Relaxed structures from a DFT study of an O vacancy near the interface of amorphous SiO2 on amorphous InGaZnO4 (model 2)

They can include metastable forms and reference structures, such as a clean host or a free molecule. Learned potentials proposed many of the starting structures, and made any amorphous part.

A periodic cell (Ga20In20O149Si35Zn20, charge +2), relaxed in HSE06:
244
Lattice="11 0 0 0 11 0 0 0 26.7144" pbc="T T T"
In 8.245 5.602 0.026
O 6.912 1.339 0.133
O 1.316 6.904 0.067
O 3.554 9.092 0.086
In 10.945 9.11 0.059
Zn 8.924 1.119 0.175
Zn 10.652 3.393 0.602
O 7.178 3.841 0.577
O 6.666 6.819 0.712
Zn 5.823 0.034 0.935
O 6.778 9.387 0.877
O 9.687 10.554 0.975
Ga 2.524 10.524 1.063
Zn 2.784 7.647 1.18
O 9.877 7.859 1.36
Zn 0 6.288 1.623
Zn 2.308 2.594 1.712
O 9.431 2.354 1.75
O 3.915 6.273 1.765
O 1.505 9.111 1.772
O 4.182 10.995 1.813
O 0.906 4.097 1.986
O 9.093 5.353 2.048
O 1.569 0.855 2.062
In 8.508 9.206 2.203
Zn 10.457 0.745 2.432
In 5.728 6.631 2.588
In 7.91 3.434 2.659
O 3.365 3.357 3.087
O 1.214 6.711 3.132
In 2.799 5.325 3.269
O 7.483 7.671 3.349
O 6.542 2.055 3.388
Ga 4.485 10.224 3.496
O 8.873 10.777 3.529
O 6.797 5.098 3.644
Ga 1.544 8.492 3.593
Ga 8.536 6.072 3.697
O 3.45 8.708 3.731
O 6.287 10.192 3.753
In 0.153 3.578 3.864
Zn 4.742 2.408 4.025
Zn 1.853 0.659 4.069
O 0.187 1.591 4.222
Ga 7.291 0.678 4.388
O 9.242 4.048 4.398
O 4.426 6.252 4.427
O 3.746 0.614 4.466
O 0.843 9.906 4.575
Zn 10.036 0.095 5.127
Zn 6.849 8.717 5.052
O 1.566 4.626 5.182
O 9.417 6.657 5.234
Ga 5.772 5.208 5.352
Ga 3.699 7.722 5.481
O 8.577 1.344 5.582
O 1.755 7.737 5.612
O 4.646 3.679 5.688
O 6.638 6.842 5.97
O 4.947 9.063 5.971
O 6.079 0.985 6.17
Ga 2.831 3.632 6.23
In 0.309 6.282 6.222
O 8.211 9.569 6.184
In 9.055 3.19 6.436
O 7.185 4.401 6.448
In 4.199 0.13 6.505
O 2.542 1.813 6.506
Ga 1.045 9.415 6.454
Ga 8.217 6.033 6.646
O 10.98 10.925 6.867
O 4.043 6.657 7.031
Zn 6.117 2.752 7.149
Zn 7.741 0.3 7.206
O 10.971 2.935 7.229
O 2.609 9.894 7.307
Ga 0.924 1.39 7.384
O 9.731 5.18 7.42
Zn 5.65 7.757 7.438
O 10.81 8.296 7.526
Ga 8.993 8.793 7.621
O 7.95 2.133 8.017
O 2.753 4.144 8.012
O 1.216 6.173 8.188
O 8.106 7.191 8.179
Ga 3.119 5.995 8.44
Zn 0.419 4.36 8.516
O 4.374 0.613 8.594
Zn 3.235 2.429 8.883
O 8.283 9.964 8.866
O 5.466 3.083 8.965
O 5.427 8.722 9.022
O 1.5 1.447 9.138
In 3.568 9.655 9.139
Ga 0.653 7.727 9.268
Ga 8.719 6.145 9.615
Ga 8.258 2.569 9.737
O 2.627 7.687 9.651
O 7.82 4.504 9.785
O 4.479 5.811 9.791
Ga 5.87 4.562 9.932
O 9.702 1.485 10.145
Zn 9.684 10.529 10.103
O 10.307 6.832 10.197
O 0.318 9.394 10.222
In 5.227 1.268 10.393
O 0.28 3.902 10.431
In 6.915 8.884 10.404
Ga 0.411 2.072 10.461
O 3.66 2.569 10.829
O 3.442 10.556 11.001
O 7.171 2.031 11.135
O 7.817 7.005 11.053
Ga 3.753 7.105 11.188
O 5.987 10.568 11.362
O 8.603 9.663 11.605
In 1.537 10.214 11.701
Ga 3.777 3.976 11.895
O 5.687 4.55 11.851
O 5.37 7.867 11.893
O 0.845 1.215 12.011
Zn 10.902 4.822 12.016
O 3.101 5.681 12.224
In 9.631 7.93 12.168
O 2.793 8.326 12.353
In 7.454 0.29 12.587
Zn 7.014 3.312 12.728
In 6.702 6.367 12.778
In 4.378 9.698 12.764
O 10.867 6.457 12.863
Zn 1.455 7.329 13.323
O 0.376 9.15 13.319
O 8.153 4.697 13.447
O 6.092 1.883 13.531
O 2.971 3.436 13.461
O 10.514 3.57 13.597
O 2.421 10.716 13.722
O 8.94 0.743 13.8
In 1.174 2.168 13.77
O 8.194 7.522 13.785
O 5.639 10.528 14.178
In 3.383 5.212 14.39
O 5.293 6.24 14.411
Si 9.272 4.109 14.536
Si 1.177 10.015 14.473
Si 5.59 1.033 14.817
O 0.159 0.181 14.958
Si 9.526 0.017 15.088
O 2.145 6.663 15.136
O 9.017 9.498 15.199
O 4.137 1.506 15.33
O 8.405 3.004 15.346
Si 8.23 8.107 15.303
O 1.681 2.629 15.629
O 4.105 8.289 15.606
O 9.863 5.051 15.726
Si 5.357 7.263 15.707
O 1.583 9.122 15.746
O 6.671 8.154 15.757
O 6.611 1.228 16.059
Si 3.168 2.49 16.148
Si 2.592 7.923 16.093
O 3.903 4.042 16.181
O 9.159 0.75 16.467
Si 8.031 1.893 16.463
O 8.949 7.28 16.464
O 5.12 6.266 16.955
Si 9.43 5.87 17.066
Si 4.685 4.792 17.453
O 3.088 2.032 17.668
O 2.607 7.634 17.651
O 5.952 3.925 17.84
O 8.051 2.502 17.949
O 8.245 5.133 17.883
O 10.588 6.178 18.148
O 0.713 0.838 18.412
Si 7.434 3.88 18.495
O 3.663 4.879 18.666
Si 1.973 1.827 18.803
Si 2.606 7.965 19.239
O 9.87 9.808 19.239
O 1.357 3.233 19.288
O 3.012 9.496 19.505
Si 10.837 0.09 19.566
Si 10.87 6.575 19.705
O 1.152 7.546 19.766
O 2.874 1.134 19.954
O 3.668 7.069 20.041
O 7.364 3.872 20.099
Si 3.796 5.475 20.177
O 9.891 1.154 20.357
O 9.701 7.457 20.403
O 0.111 5.193 20.527
Si 2.552 10.666 20.53
Si 9.294 9.012 20.574
O 0.956 10.559 20.624
Si 1.236 4.035 20.685
O 5.24 5.211 20.768
O 7.705 9.049 20.931
O 2.636 4.774 21.04
Si 6.494 4.415 21.356
Si 9.369 0.594 21.792
O 0.959 2.922 21.824
O 9.814 9.989 21.818
O 7.753 0.518 21.917
O 3.199 10.575 21.975
O 7.364 5.442 22.21
Si 7.243 9.98 22.202
O 5.908 3.203 22.253
O 5.651 9.83 22.27
O 10.007 1.527 22.941
Si 4.427 10.581 22.987
Si 0.427 2.268 23.187
O 4.96 1.034 23.433
O 9.59 4.929 23.449
O 8.826 7.345 23.369
Si 8.239 5.837 23.495
Si 5.345 2.579 23.61
O 7.83 9.664 23.694
O 1.341 1.193 24.01
O 3.961 3.272 24.167
O 0.441 3.443 24.29
O 3.883 9.82 24.294
O 0.895 5.969 24.385
Si 8.857 8.608 24.374
Si 10.735 4.852 24.548
O 6.462 2.802 24.777
O 10.289 9.123 24.844
O 7.471 5.589 24.865
O 3.139 7.3 24.902
Si 3.997 8.612 25.328
O 5.564 8.23 25.426
Si 2.046 6.255 25.476
Si 1.157 1.221 25.627
Si 3.454 3.411 25.685
O 8.157 8.107 25.787
O 2.785 4.855 25.913
O 10.171 4.874 26.101
O 10.736 1.76 26.183
O 2.342 2.291 26.239
O 1.482 10.753 26.232
Si 6.32 2.806 26.39
Si 6.725 8.166 26.515
O 4.715 3.055 26.678

A periodic cell (Ga20In20O149Si35Zn20, charge +2), relaxed in HSE06:
244
Lattice="11 0 0 0 11 0 0 0 26.7144" pbc="T T T"
O 1.389 6.94 0.024
In 0.065 8.995 0
Zn 8.978 1.007 0.143
O 6.964 1.289 0.095
O 3.591 9.036 0.123
O 7.234 3.815 0.497
Zn 10.634 3.343 0.571
O 6.753 6.811 0.689
O 6.901 9.368 0.883
O 9.791 10.448 0.911
Zn 5.886 10.986 0.924
Ga 2.59 10.488 1.077
Zn 2.807 7.585 1.268
O 9.959 7.721 1.268
Zn 2.267 2.613 1.633
O 9.455 2.247 1.707
Zn 0.089 6.181 1.666
O 4.081 6.26 1.75
O 1.523 9.128 1.797
O 4.26 10.959 1.834
O 0.847 4.079 1.98
O 9.086 5.291 1.979
O 1.645 0.842 2.069
In 8.663 9.076 2.156
Zn 10.597 0.688 2.345
In 7.971 3.455 2.534
In 5.869 6.638 2.588
O 3.421 3.314 2.938
O 1.504 6.727 2.951
O 6.666 2.013 3.29
In 3.001 5.296 3.264
O 7.582 7.642 3.405
O 9.056 10.702 3.438
Ga 4.589 10.226 3.536
Ga 1.589 8.478 3.614
O 6.892 5.092 3.672
Ga 8.695 6.01 3.711
O 3.503 8.753 3.747
Zn 4.838 2.381 3.848
O 6.402 10.189 3.753
In 0.217 3.556 3.922
Ga 7.536 0.61 4.101
Zn 1.963 0.687 4.074
O 0.236 1.555 4.216
O 9.248 4.039 4.312
O 3.887 0.632 4.505
O 4.566 6.312 4.453
O 0.922 9.935 4.603
O 10.016 6.78 4.664
Zn 10.111 0.009 5.119
O 1.717 4.65 5.059
Zn 6.964 8.666 5.07
Ga 5.868 5.158 5.322
O 4.682 3.683 5.364
Ga 3.769 7.768 5.442
O 8.531 1.233 5.555
O 1.813 7.737 5.571
O 5.102 9.06 5.907
Ga 2.977 3.595 6.026
In 0.347 6.226 6.071
O 8.431 9.473 6.077
In 8.923 3.188 6.237
O 6.703 6.705 6.256
O 2.516 1.822 6.359
Ga 1.157 9.455 6.447
O 7.059 4.195 6.533
In 4.226 0.215 6.599
O 6.103 0.97 6.704
O 10.955 3.172 6.659
O 0.074 0.005 6.913
Ga 0.838 1.638 7.101
O 3.987 6.828 7.076
Zn 7.837 0.241 7.198
O 9.627 5.346 7.324
O 2.745 9.857 7.266
Ga 7.794 5.753 7.424
Zn 5.578 7.894 7.475
Ga 9.105 8.696 7.548
Zn 6.32 2.647 7.591
O 10.979 8.326 7.553
O 3.19 4.089 7.77
O 8.335 2.337 8.157
O 1.244 5.895 8.185
Ga 3.168 5.833 8.3
Zn 0.027 4.229 8.387
O 8.172 7.399 8.492
O 8.466 10.047 8.71
O 4.051 0.782 8.763
O 1.06 2.371 8.896
Zn 3.192 2.556 8.909
Ga 0.779 7.481 9.092
O 5.374 8.866 9.078
O 7.387 5.116 9.231
In 3.445 9.816 9.25
O 5.564 3.003 9.308
O 2.5 7.9 9.703
O 4.255 5.821 9.83
Zn 9.987 10.245 9.847
Ga 8.671 2.799 9.877
Ga 8.885 6.178 9.878
Ga 5.753 4.682 9.97
O 0.876 10.504 10.11
O 9.805 4.366 10.239
O 10.387 7.283 10.199
In 7.101 8.89 10.196
Ga 0.541 1.387 10.318
O 9.693 1.273 10.446
In 5.079 1.382 10.715
O 3.46 2.792 10.825
Ga 3.664 7.224 11.154
O 3.674 10.734 11.204
O 6.353 10.697 11.235
O 7.509 2.404 11.257
O 7.952 6.948 11.305
O 8.874 9.563 11.361
O 5.399 7.845 11.775
In 8.18 0.51 11.922
Ga 3.646 4.17 11.918
O 5.61 4.686 11.888
O 1.084 1.465 12.005
Zn 10.393 4.73 12.108
In 1.772 10.39 12.054
O 2.995 5.893 12.266
In 9.575 7.944 12.448
O 2.842 8.537 12.407
In 4.829 9.673 12.608
O 10.865 6.408 12.796
Zn 6.817 3.292 12.856
In 6.601 6.363 12.86
O 5.463 1.955 13.043
Zn 1.465 7.357 13.202
O 0.269 9.205 13.361
O 2.85 3.655 13.48
O 10.389 3.482 13.596
O 8.001 4.551 13.705
O 8.296 0.179 13.873
In 1.23 2.262 13.855
O 8.062 7.411 13.946
O 1.879 0.108 14.059
O 5.21 10.646 14.286
Si 5.21 1.23 14.496
In 3.233 5.344 14.505
O 5.11 6.414 14.459
Si 9.233 3.983 14.666
Si 0.744 10.137 14.666
O 1.965 6.812 15.114
O 10.585 0.138 15.159
O 3.817 1.739 15.151
Si 9.013 10.722 15.213
O 8.68 2.745 15.528
Si 8.02 7.903 15.503
O 9.043 9.13 15.489
O 6.287 1.793 15.576
O 1.53 2.958 15.714
O 9.871 5.02 15.748
O 3.873 8.47 15.652
Si 5.118 7.45 15.755
O 6.473 8.285 15.803
O 1.297 9.218 15.858
Si 2.366 8.053 16.116
Si 3.02 2.664 16.18
O 3.824 4.173 16.271
Si 7.67 1.818 16.393
O 8.309 0.354 16.502
O 8.415 6.874 16.658
O 4.812 6.482 17.009
Si 9.419 5.707 17.157
O 6.176 4.368 17.515
Si 4.703 4.941 17.462
O 3.032 2.015 17.628
O 2.386 7.669 17.656
O 7.547 2.296 17.922
O 8.659 4.673 18.122
O 10.575 6.336 18.098
O 0.677 0.86 18.431
Si 7.361 3.796 18.462
Si 1.957 1.829 18.806
O 3.93 4.735 18.832
Si 2.531 7.972 19.238
O 9.872 9.815 19.249
O 1.378 3.256 19.273
O 2.958 9.497 19.504
Si 10.816 0.107 19.593
Si 10.829 6.601 19.697
O 2.876 1.132 19.94
O 3.654 7.062 19.927
O 1.122 7.545 19.872
O 7.011 3.835 20.013
Si 3.811 5.503 20.265
O 9.848 1.163 20.371
O 9.646 7.463 20.393
O 0.042 5.177 20.454
Si 2.54 10.673 20.538
Si 9.27 9.023 20.575
Si 1.198 4.057 20.665
O 0.942 10.611 20.659
O 7.684 9.078 20.934
O 2.566 4.845 21.034
O 5.158 5.372 21.097
Si 6.41 4.415 21.396
Si 9.359 0.596 21.819
O 0.941 2.929 21.798
O 9.804 9.991 21.82
O 7.746 0.525 21.971
O 3.209 10.551 21.969
O 7.501 5.3 22.144
O 5.857 3.163 22.246
Si 7.244 9.979 22.235
O 5.656 9.81 22.325
O 10.032 1.518 22.955
Si 4.411 10.55 23.014
Si 0.462 2.251 23.176
O 8.827 7.325 23.296
O 9.718 4.95 23.409
Si 8.323 5.787 23.436
O 4.919 1.008 23.463
Si 5.33 2.546 23.613
O 7.873 9.644 23.704
O 1.384 1.165 23.982
O 3.97 3.274 24.175
O 0.514 3.415 24.287
Si 8.911 8.563 24.332
O 3.862 9.787 24.315
O 1.014 5.935 24.369
Si 10.835 4.84 24.532
O 6.485 2.755 24.739
O 7.553 5.528 24.802
O 10.358 9.04 24.792
O 3.267 7.245 24.903
O 5.635 8.291 25.436
Si 4.048 8.591 25.359
Si 2.142 6.24 25.478
Si 1.209 1.181 25.604
Si 3.496 3.392 25.703
O 8.221 8.051 25.748
O 2.841 4.836 25.975
O 10.249 4.854 26.072
O 10.781 1.704 26.155
O 2.369 2.275 26.23
O 1.566 10.728 26.223
Si 6.37 2.755 26.35
Si 6.806 8.162 26.504
O 4.768 2.997 26.663
In 8.324 5.606 26.679

A periodic cell (Ga20In20O149Si35Zn20, charge +1, net moment 1 μB), relaxed in HSE06:
244
Lattice="11 0 0 0 11 0 0 0 26.7144" pbc="T T T"
In 0.108 8.963 0.035
O 6.977 1.311 0.108
O 3.64 9.05 0.135
Zn 9.055 1.046 0.151
O 7.264 3.817 0.49
Zn 10.715 3.442 0.632
O 6.769 6.803 0.686
O 6.905 9.367 0.903
O 9.837 10.461 0.908
Zn 5.903 10.995 0.916
Ga 2.62 10.514 1.094
Zn 2.806 7.558 1.247
O 9.946 7.754 1.335
O 9.504 2.286 1.701
Zn 2.346 2.606 1.73
O 4.084 6.228 1.743
O 4.287 0.001 1.847
O 1.573 9.159 1.823
O 9.064 5.251 2.001
O 1.668 0.857 2.124
O 0.944 4.065 2.088
Zn 10.887 6.355 2.237
In 8.656 9.125 2.18
Zn 10.614 0.723 2.383
In 7.96 3.397 2.538
In 5.858 6.618 2.58
O 1.634 6.801 2.949
O 3.528 3.316 3.023
In 2.991 5.267 3.269
O 6.653 2.006 3.374
O 7.582 7.599 3.401
O 9.043 10.781 3.4
Ga 4.606 10.28 3.548
Ga 1.723 8.547 3.632
O 6.85 5.048 3.68
Ga 8.604 5.941 3.739
O 3.611 8.761 3.783
O 6.407 10.182 3.802
Zn 4.857 2.385 4.037
In 0.19 3.575 3.969
Zn 1.928 0.715 4.145
Ga 7.53 0.602 4.177
O 0.211 1.574 4.297
O 9.19 3.921 4.347
O 10.257 6.486 4.292
O 4.554 6.27 4.464
O 3.857 0.634 4.563
O 0.965 9.941 4.625
O 1.713 4.62 5.144
Zn 6.961 8.637 5.084
Zn 10.041 10.886 5.168
Ga 5.857 5.177 5.366
Ga 3.838 7.736 5.498
O 4.696 3.653 5.638
O 1.896 7.767 5.578
O 8.502 1.145 5.657
O 8.671 9.27 5.752
O 5.142 9.03 6.01
In 0.397 6.325 6.051
Ga 2.914 3.615 6.216
O 6.756 6.701 6.189
In 8.983 3.112 6.3
O 2.519 1.812 6.541
O 7.112 4.23 6.523
Ga 1.17 9.452 6.477
In 4.198 0.175 6.658
O 5.994 1.065 6.687
O 0.041 10.931 6.928
O 10.942 3.072 7.042
O 9.733 5.374 6.989
O 4.069 6.714 7.095
Ga 0.832 1.512 7.337
Ga 7.948 5.75 7.322
O 2.742 9.862 7.348
Zn 7.725 0.515 7.431
Zn 6.012 2.837 7.404
Ga 9.102 8.764 7.393
Zn 5.647 7.807 7.548
O 10.942 8.286 7.456
O 3.101 4.099 7.981
O 8.208 2.308 8.122
O 1.196 6.077 8.185
O 8.145 7.427 8.285
Zn 10.945 4.496 8.438
Ga 3.078 5.954 8.401
O 8.399 10.058 8.537
O 4.154 0.747 8.949
Zn 3.07 2.379 8.921
O 1.28 1.673 9.134
O 5.402 8.842 9.116
O 8.086 4.982 9.166
Ga 0.741 7.778 9.205
In 3.499 9.741 9.323
O 5.954 3.189 9.375
O 2.617 7.777 9.632
Ga 7.855 3.175 9.673
Zn 10.004 10.366 9.65
Ga 8.729 6.542 9.825
O 4.191 5.862 9.913
O 0.741 9.609 9.902
In 7.061 9.234 10.214
O 9.655 1.116 10.263
O 10.673 3.92 10.31
O 10.372 7.141 10.259
Ga 5.051 4.361 10.429
Ga 0.125 2.124 10.479
O 3.7 3.044 10.784
O 6.552 0.106 10.953
In 4.862 1.21 11.009
Ga 3.532 7.155 11.229
O 7.702 7.254 11.159
O 8.864 9.672 11.275
O 3.509 10.579 11.349
O 7.979 2.795 11.44
Ga 2.34 3.962 11.709
In 8.331 0.734 11.83
In 1.406 10.288 11.756
O 0.818 1.336 12.028
Zn 10.46 4.684 12.058
O 5.723 4.793 12.057
O 5.024 7.944 12.074
O 2.768 5.743 12.269
In 9.474 8.026 12.362
O 2.413 8.344 12.38
In 6.484 6.549 12.766
Zn 6.87 3.433 12.9
O 10.558 6.364 12.891
O 5.553 1.976 13.044
Zn 1.286 6.995 13.214
O 0.024 9.273 13.206
In 4.004 9.479 13.208
O 2.518 3.436 13.447
O 10.357 3.498 13.652
O 8.484 0.441 13.815
O 7.995 4.684 13.845
O 7.962 7.538 13.858
O 2.062 10.708 13.872
In 0.927 2.08 13.964
O 5.306 10.623 14.181
In 3.406 5.092 14.261
Si 5.311 1.192 14.47
O 5.142 6.277 14.47
Si 0.77 9.957 14.487
Si 9.235 4.096 14.701
O 10.778 0.127 15.053
O 3.894 1.659 15.123
O 2.054 6.505 15.067
Si 9.136 10.838 15.121
Si 7.976 7.996 15.417
O 3.811 8.356 15.441
O 8.975 9.25 15.37
O 6.379 1.701 15.582
O 8.707 2.878 15.615
O 1.176 8.899 15.622
Si 5.093 7.347 15.704
O 1.498 2.595 15.81
O 9.951 5.097 15.78
O 6.404 8.248 15.794
Si 2.318 7.825 15.976
Si 3.037 2.51 16.165
O 3.772 4.07 16.2
Si 7.757 1.857 16.402
O 8.544 0.461 16.475
O 8.466 7.001 16.571
O 4.723 6.431 16.974
Si 9.402 5.805 17.128
Si 4.628 4.87 17.393
O 6.106 4.313 17.483
O 2.389 7.68 17.555
O 3.147 1.957 17.659
O 7.578 2.32 17.937
O 8.562 4.798 18.062
O 10.538 6.398 18.113
O 0.75 0.83 18.442
Si 7.337 3.832 18.428
Si 2.034 1.8 18.813
O 3.878 4.693 18.782
Si 2.553 7.97 19.139
O 1.444 3.228 19.269
O 9.902 9.815 19.275
O 2.983 9.493 19.422
Si 10.873 0.093 19.602
Si 10.854 6.613 19.698
O 3.687 7.058 19.805
O 1.165 7.542 19.814
O 2.922 1.105 19.977
O 7.034 3.875 19.994
Si 3.826 5.509 20.193
O 9.929 1.167 20.384
O 0.082 5.169 20.413
O 9.713 7.476 20.46
Si 2.586 10.623 20.52
Si 1.244 4.057 20.643
Si 9.322 9.036 20.617
O 0.991 10.559 20.657
O 2.595 4.877 21.009
O 5.184 5.414 21.012
O 7.737 9.097 20.977
Si 6.43 4.469 21.37
Si 9.429 0.619 21.836
O 0.999 2.943 21.792
O 9.862 10.012 21.851
O 3.257 10.431 21.943
O 7.815 0.555 21.988
O 7.508 5.357 22.138
O 5.86 3.245 22.247
Si 7.306 10.015 22.271
O 5.721 9.861 22.361
O 10.101 1.545 22.966
Si 4.44 10.58 23.005
Si 0.527 2.289 23.187
O 8.841 7.352 23.322
O 4.86 1.089 23.352
O 9.733 4.973 23.4
Si 8.339 5.81 23.443
Si 5.314 2.602 23.597
O 7.929 9.684 23.742
O 1.448 1.22 24.012
O 3.976 3.344 24.187
O 0.569 3.475 24.267
O 1.021 5.995 24.327
Si 8.948 8.582 24.368
O 3.937 9.878 24.357
Si 10.861 4.883 24.523
O 6.473 2.735 24.73
O 7.576 5.535 24.809
O 3.314 7.316 24.817
O 10.396 9.046 24.823
Si 2.159 6.349 25.415
O 5.675 8.31 25.433
Si 4.09 8.637 25.359
Si 1.261 1.25 25.64
Si 3.507 3.489 25.719
O 8.254 8.063 25.778
O 2.85 4.942 25.949
O 10.276 4.875 26.056
O 10.833 1.783 26.173
O 1.627 10.799 26.248
O 2.4 2.365 26.268
Si 6.38 2.773 26.346
Si 6.828 8.162 26.519
O 1.431 7.123 26.629
O 4.79 3.085 26.664
In 8.365 5.605 26.693

A periodic cell (Ga20In20O149Si35Zn20), relaxed in HSE06:
244
Lattice="11 0 0 0 11 0 0 0 26.7144" pbc="T T T"
Zn 9.027 0.969 0.132
O 6.943 1.233 0.053
In 0.13 8.931 0.073
O 3.651 9.088 0.119
O 7.222 3.751 0.429
Zn 10.604 3.413 0.629
O 6.747 6.788 0.663
O 6.923 9.341 0.931
O 9.842 10.418 0.917
Zn 5.893 10.955 0.959
Ga 2.612 10.558 1.103
Zn 2.839 7.589 1.264
O 10.015 7.707 1.401
O 9.41 2.228 1.651
Zn 2.185 2.69 1.733
O 4.109 6.264 1.759
O 1.601 9.175 1.82
O 4.275 0.005 1.881
O 8.978 5.189 1.957
O 1.636 0.892 2.105
O 0.771 4.132 2.092
Zn 10.971 6.21 2.159
In 8.698 9.084 2.198
Zn 10.576 0.769 2.421
In 7.885 3.356 2.502
In 5.882 6.639 2.594
O 3.478 3.381 2.898
O 1.665 6.821 2.951
O 6.587 1.951 3.322
In 3.044 5.321 3.341
O 7.646 7.553 3.401
O 9.03 10.776 3.4
Ga 1.726 8.557 3.637
Ga 4.593 10.308 3.597
O 6.805 5.027 3.663
Ga 8.604 5.859 3.711
O 3.595 8.804 3.836
O 6.397 10.149 3.799
Zn 4.783 2.421 3.93
Zn 1.88 0.758 4.138
In 0.108 3.707 4.076
Ga 7.501 0.583 4.152
O 0.188 1.664 4.248
O 9.043 3.825 4.334
O 10.346 6.148 4.254
O 4.578 6.349 4.475
O 3.827 0.682 4.572
O 0.943 9.957 4.601
Zn 6.987 8.597 5.096
O 1.725 4.673 5.174
Zn 9.986 10.806 5.19
O 4.598 3.727 5.431
Ga 5.832 5.162 5.361
Ga 3.863 7.794 5.54
O 1.889 7.788 5.588
O 8.429 1.068 5.677
O 8.775 9.116 5.679
O 5.215 9.039 6.03
In 0.401 6.342 6.096
Ga 2.937 3.668 6.22
O 6.762 6.67 6.15
In 8.845 3.053 6.284
O 2.471 1.881 6.536
Ga 1.177 9.468 6.466
O 7.004 4.188 6.593
In 4.136 0.345 6.699
O 5.964 1.158 6.819
O 10.851 3.103 6.893
O 0.064 10.956 6.881
O 9.679 5.43 7.016
O 4.086 6.773 7.122
Ga 0.765 1.573 7.285
Ga 7.879 5.731 7.341
O 2.767 9.886 7.309
Ga 9.094 8.736 7.391
Zn 7.676 0.498 7.503
O 10.963 8.271 7.453
Zn 5.703 7.848 7.583
Zn 6.142 2.816 7.768
O 3.222 4.138 7.972
O 8.178 2.335 8.202
O 1.198 6.009 8.201
O 8.066 7.437 8.279
Zn 10.856 4.472 8.379
Ga 3.119 5.984 8.431
O 8.477 10.079 8.45
O 4.049 0.812 8.928
Zn 2.978 2.47 8.973
O 1.153 1.857 9.086
O 7.879 5.016 9.187
Ga 0.733 7.747 9.203
O 5.371 8.853 9.168
In 3.486 9.759 9.293
O 2.621 7.741 9.6
O 5.977 3.051 9.711
Zn 9.897 10.263 9.723
Ga 8.192 3.231 9.821
Ga 8.667 6.539 9.801
O 4.332 5.899 9.902
O 0.697 9.572 9.923
O 10.129 3.793 10.103
O 10.332 7.1 10.212
O 9.647 1.025 10.365
Ga 0.046 2.155 10.518
Ga 5.011 4.353 10.569
In 6.723 9.017 10.682
O 3.586 3.106 10.802
In 4.897 1.319 10.919
O 6.445 0.025 11.096
Ga 3.632 7.176 11.197
O 7.731 7.098 11.266
O 8.714 9.561 11.314
O 3.513 10.623 11.296
O 7.985 2.717 11.562
Ga 2.144 4.005 11.69
In 1.425 10.321 11.725
In 8.266 0.651 11.877
Zn 10.743 4.663 11.914
O 0.82 1.347 12.033
O 5.194 8.007 12.022
O 2.867 5.771 12.215
O 5.557 4.77 12.282
O 2.518 8.342 12.337
In 9.544 7.981 12.358
O 10.659 6.343 12.836
Zn 6.854 3.392 12.932
In 6.652 6.413 12.922
O 5.553 1.961 13.09
Zn 1.409 6.935 13.168
O 0.057 9.299 13.155
In 4.027 9.546 13.16
O 2.571 3.466 13.423
O 10.32 3.545 13.621
O 7.953 4.774 13.812
O 2.139 10.658 13.835
O 8.534 0.392 13.858
In 0.936 2.197 13.927
O 8.052 7.607 13.933
In 3.634 5.064 14.09
O 5.333 10.594 14.215
Si 0.833 9.938 14.445
Si 5.319 1.165 14.498
O 5.239 6.367 14.508
Si 9.216 4.167 14.649
O 10.872 0.113 15.047
O 2.211 6.464 14.992
O 3.903 1.641 15.145
Si 9.235 10.855 15.162
O 8.594 2.98 15.549
Si 8.027 8.057 15.49
O 3.853 8.399 15.482
O 1.204 8.827 15.546
O 9.046 9.29 15.514
O 6.392 1.615 15.634
Si 5.145 7.421 15.748
O 1.507 2.624 15.796
O 9.93 5.141 15.756
Si 2.369 7.779 15.919
O 6.456 8.323 15.862
Si 3.051 2.555 16.135
O 3.833 4.092 16.15
Si 7.784 1.884 16.389
O 8.702 0.576 16.492
O 8.469 7.024 16.635
O 4.78 6.466 16.995
Si 9.414 5.815 17.134
Si 4.655 4.894 17.358
O 6.134 4.332 17.472
O 2.37 7.621 17.508
O 3.152 2.022 17.643
O 7.606 2.335 17.93
O 8.593 4.799 18.076
O 10.57 6.383 18.111
O 0.76 0.848 18.418
Si 7.355 3.841 18.419
O 3.892 4.707 18.745
Si 2.045 1.819 18.788
Si 2.557 7.963 19.075
O 1.445 3.234 19.274
O 2.977 9.497 19.324
O 9.908 9.827 19.26
Si 10.887 0.103 19.573
Si 10.879 6.618 19.691
O 3.696 7.075 19.768
O 1.184 7.555 19.795
O 2.938 1.099 19.938
O 7.041 3.868 19.985
Si 3.846 5.526 20.151
O 9.949 1.177 20.366
O 0.108 5.185 20.428
O 9.738 7.487 20.451
Si 2.604 10.607 20.452
Si 1.269 4.069 20.644
Si 9.346 9.045 20.608
O 1.01 10.554 20.616
O 2.629 4.887 20.985
O 5.208 5.448 20.967
O 7.765 9.096 20.985
Si 6.431 4.481 21.348
Si 9.448 0.63 21.817
O 1.031 2.962 21.801
O 9.891 10.027 21.836
O 3.299 10.361 21.858
O 7.835 0.556 21.977
O 7.524 5.356 22.111
O 5.824 3.276 22.226
Si 7.341 10.014 22.282
O 5.758 9.847 22.381
O 10.106 1.57 22.942
Si 4.441 10.556 22.958
Si 0.534 2.302 23.184
O 4.811 1.089 23.253
O 8.834 7.357 23.321
O 9.744 4.991 23.394
Si 8.34 5.812 23.425
Si 5.272 2.59 23.554
O 7.98 9.7 23.75
O 1.436 1.218 24.006
O 3.94 3.318 24.168
O 0.562 3.481 24.27
O 3.924 9.869 24.312
O 1.032 5.993 24.353
Si 8.968 8.572 24.384
Si 10.858 4.89 24.53
O 6.44 2.676 24.68
O 7.548 5.521 24.77
O 3.33 7.317 24.831
O 10.423 9.004 24.847
Si 2.183 6.341 25.433
O 5.689 8.351 25.429
Si 4.097 8.656 25.352
Si 1.23 1.246 25.636
Si 3.486 3.459 25.709
O 8.26 8.054 25.785
O 2.882 4.935 25.948
O 10.243 4.873 26.048
O 10.787 1.759 26.146
O 1.624 10.805 26.244
O 2.34 2.385 26.257
Si 6.349 2.694 26.298
Si 6.832 8.161 26.524
O 4.766 3.004 26.625
In 8.299 5.547 26.667
O 1.461 7.103 26.656
